Relaxed surfaces of ZrAl4Cu (I4/mmm)

Miller indices refer to the conventional cell with roughly a = 4.0 Å, c = 23.1 Å. A slab's termination, or an adsorbate's site, needn't be the most stable one. Unless it was free, the lattice is the bulk crystal's, which may come from another functional.

A (116) slab (40 Al, 10 Cu and 10 Zr atoms), relaxed in r2SCAN:
60
Lattice="5.7587 0 0 0 14.2751 0 0 0 24.6055" pbc="T T F"
Al 0 3.921 7.446
Al 1.501 1.367 7.486
Al 4.258 1.367 7.486
Al 1.428 6.423 7.527
Al 4.331 6.423 7.527
Al 2.879 8.92 7.617
Zr 2.879 3.911 7.746
Al 1.466 11.424 7.713
Al 4.292 11.424 7.713
Cu 2.879 13.434 7.69
Cu 0 13.644 7.743
Zr 0 8.897 7.925
Cu 0 11.759 9.826
Al 1.428 13.926 9.759
Al 4.331 13.926 9.759
Al 2.879 2.13 9.903
Zr 0 2.197 9.985
Al 1.426 4.721 9.971
Al 4.333 4.721 9.971
Cu 2.879 11.901 10.045
Al 0 7.171 10.073
Zr 2.879 7.208 10.138
Al 1.432 9.745 10.187
Al 4.327 9.745 10.187
Al 1.429 12.174 12.056
Al 4.329 12.174 12.056
Al 0 0.404 12.191
Zr 2.879 0.441 12.243
Cu 2.879 10.01 12.166
Al 1.44 2.95 12.303
Al 4.319 2.95 12.303
Zr 0 5.459 12.362
Al 2.879 5.496 12.414
Cu 0 10.165 12.44
Al 1.45 8.001 12.55
Al 4.309 8.001 12.55
Al 1.447 10.43 14.419
Al 4.311 10.43 14.419
Zr 0 12.967 14.468
Al 2.879 13.005 14.532
Al 1.453 1.179 14.634
Al 4.305 1.179 14.634
Zr 2.879 3.703 14.62
Cu 0 8.274 14.561
Al 0 3.77 14.702
Al 1.451 6.249 14.846
Al 4.307 6.249 14.846
Cu 2.879 8.417 14.779
Zr 2.879 11.278 16.68
Zr 0 1.989 16.859
Cu 2.879 6.531 16.862
Cu 0 6.741 16.915
Al 1.413 8.751 16.893
Al 4.346 8.751 16.893
Al 0 11.255 16.989
Al 1.379 4.533 17.12
Al 4.38 4.533 17.12
Al 1.452 13.752 17.078
Al 4.307 13.752 17.078
Al 2.879 1.979 17.16

A (118) slab (48 Al, 12 Cu and 12 Zr atoms), relaxed in r2SCAN with the first 29 atoms held:
72
Lattice="5.7587 0 0 2.8793 16.1806 0 0 0 26.668" pbc="T T F"
Zr 2.879 13.537 11.078
Al 5.759 13.51 11.05
Al 4.319 16.02 11.545
Al 7.198 16.02 11.545
Cu 2.879 1.868 11.551
Cu 5.759 2.015 11.7
Al 1.44 4.044 11.706
Al 4.319 4.044 11.706
Zr 2.879 6.527 12.172
Al 5.759 6.555 12.201
Al 4.319 9.007 12.637
Al 7.198 9.007 12.637
Al 2.879 11.46 13.072
Zr 5.759 11.488 13.101
Al 4.319 13.971 13.567
Al 7.198 13.971 13.567
Cu 2.879 16 13.573
Al 1.44 1.994 13.728
Al 4.319 1.994 13.728
Cu 5.759 16.146 13.722
Al 2.879 4.505 14.223
Zr 5.759 4.477 14.195
Al 1.44 6.958 14.659
Al 4.319 6.958 14.659
Zr 2.879 9.438 15.123
Al 5.759 9.41 15.095
Al 4.319 11.921 15.59
Al 7.198 11.921 15.59
Cu 5.759 13.95 15.596
Cu 2.879 6.165 7.444
Al 1.486 4.177 7.555
Al 4.273 4.177 7.555
Cu 5.759 6.275 7.588
Al 4.304 8.276 7.58
Al 7.214 8.276 7.58
Al 5.759 10.723 7.987
Zr 2.879 10.658 8.276
Al 4.332 13.154 8.401
Al 7.185 13.154 8.401
Al 2.879 15.585 8.858
Zr 5.759 15.526 9.166
Al 1.456 1.824 9.373
Al 4.302 1.824 9.373
Cu 5.759 3.823 9.532
Cu 2.879 4.037 9.724
Al 1.422 6.123 9.652
Al 4.336 6.123 9.652
Al 2.879 8.551 10.109
Zr 5.759 8.613 10.233
Al 4.341 11.1 10.6
Al 7.177 11.1 10.6
Cu 2.879 14.09 15.824
Al 4.33 16.112 15.773
Al 7.187 16.112 15.773
Zr 2.879 2.448 16.189
Al 5.759 2.477 16.259
Al 1.426 4.9 16.689
Al 4.333 4.9 16.689
Zr 5.759 7.39 17.114
Al 2.879 7.53 17.312
Al 4.407 9.951 17.634
Al 7.11 9.951 17.634
Cu 2.879 11.94 17.609
Cu 5.759 12.127 17.722
Al 4.338 14.107 17.97
Al 7.179 14.107 17.97
Zr 5.759 0.436 18.12
Al 2.879 0.372 18.41
Al 1.447 2.811 18.845
Al 4.311 2.811 18.845
Zr 2.879 5.286 19.01
Al 5.759 5.149 19.146

A (114) slab (40 Al, 10 Cu and 10 Zr atoms), relaxed in r2SCAN with the first 22 atoms held:
60
Lattice="5.7587 0 0 2.8793 12.7407 0 0 0 27.5142" pbc="T T F"
Cu 2.879 1.071 11.671
Cu 5.759 1.258 11.765
Al 4.319 11.886 12.309
Al 7.198 11.886 12.309
Al 5.759 9.348 12.637
Zr 2.879 9.384 12.655
Al 4.319 6.884 13.002
Al 7.198 6.884 13.002
Zr 5.759 4.385 13.35
Al 2.879 4.42 13.368
Al 1.44 1.882 13.696
Al 4.319 1.882 13.696
Cu 2.879 12.511 14.239
Cu 5.759 12.697 14.334
Al 4.319 10.585 14.877
Al 7.198 10.585 14.877
Al 2.879 8.047 15.205
Zr 5.759 8.082 15.223
Al 1.44 5.583 15.571
Al 4.319 5.583 15.571
Zr 2.879 3.083 15.918
Al 5.759 3.119 15.936
Al 5.759 11.818 7.422
Zr 2.879 11.864 7.592
Al 4.295 9.414 7.751
Al 7.223 9.414 7.751
Al 2.879 6.943 8.047
Zr 5.759 7.003 8.353
Al 1.389 4.496 8.488
Al 4.369 4.496 8.488
Cu 5.759 2.362 9.057
Cu 2.879 2.629 9.15
Al 1.459 0.462 9.626
Al 4.3 0.462 9.626
Al 2.879 10.632 10.078
Zr 5.759 10.649 10.152
Al 4.295 8.187 10.414
Al 7.222 8.187 10.414
Al 5.759 5.646 10.78
Zr 2.879 5.708 10.847
Al 1.444 3.184 11.081
Al 4.315 3.184 11.081
Al 1.454 0.593 16.296
Al 4.304 0.593 16.296
Cu 5.759 11.244 16.798
Cu 2.879 11.451 16.94
Al 4.309 9.314 17.437
Al 7.208 9.314 17.437
Zr 2.879 6.756 17.741
Al 5.759 6.684 17.954
Al 1.434 4.28 18.3
Al 4.324 4.28 18.3
Zr 5.759 1.814 18.371
Al 2.879 1.848 18.69
Al 4.35 12.145 19
Al 7.167 12.145 19
Cu 2.879 10.066 19.328
Cu 5.759 10.196 19.402
Al 4.385 8.13 19.877
Al 7.132 8.13 19.877

A (112) slab (32 Al, 8 Cu and 8 Zr atoms), relaxed in r2SCAN:
48
Lattice="5.7587 0 0 0 11.7241 0 0 0 26.9181" pbc="T T F"
Al 1.516 4.19 7.622
Al 4.243 4.19 7.622
Al 2.879 1.86 8.284
Zr 0 1.962 8.532
Al 1.442 11.295 9.109
Al 4.317 11.295 9.109
Cu 2.879 5.572 9.192
Cu 0 5.288 9.289
Al 0 9.051 9.97
Al 1.451 3.621 10.335
Al 4.307 3.621 10.335
Zr 2.879 9.103 10.256
Al 1.452 6.684 10.858
Al 4.306 6.684 10.858
Al 0 1.236 11.205
Zr 2.879 1.269 11.27
Cu 0 5.001 12.02
Cu 2.879 4.679 12.064
Al 1.426 10.671 12.052
Al 4.333 10.671 12.052
Zr 0 8.324 12.929
Al 2.879 8.287 12.915
Al 1.433 2.955 13.122
Al 4.326 2.955 13.122
Al 1.433 5.94 13.796
Al 4.326 5.94 13.796
Zr 0 0.571 13.989
Al 2.879 0.609 14.003
Cu 0 3.895 14.898
Cu 2.879 4.216 14.854
Al 1.426 9.949 14.866
Al 4.333 9.949 14.866
Zr 2.879 7.627 15.648
Al 0 7.66 15.714
Al 1.452 2.211 16.06
Al 4.306 2.211 16.06
Al 1.451 5.275 16.583
Al 4.307 5.275 16.583
Zr 2.879 11.516 16.662
Al 0 11.568 16.948
Cu 0 3.608 17.629
Cu 2.879 3.323 17.726
Al 1.442 9.324 17.809
Al 4.317 9.324 17.809
Zr 0 6.934 18.386
Al 2.879 7.035 18.634
Al 1.516 4.706 19.296
Al 4.243 4.706 19.296
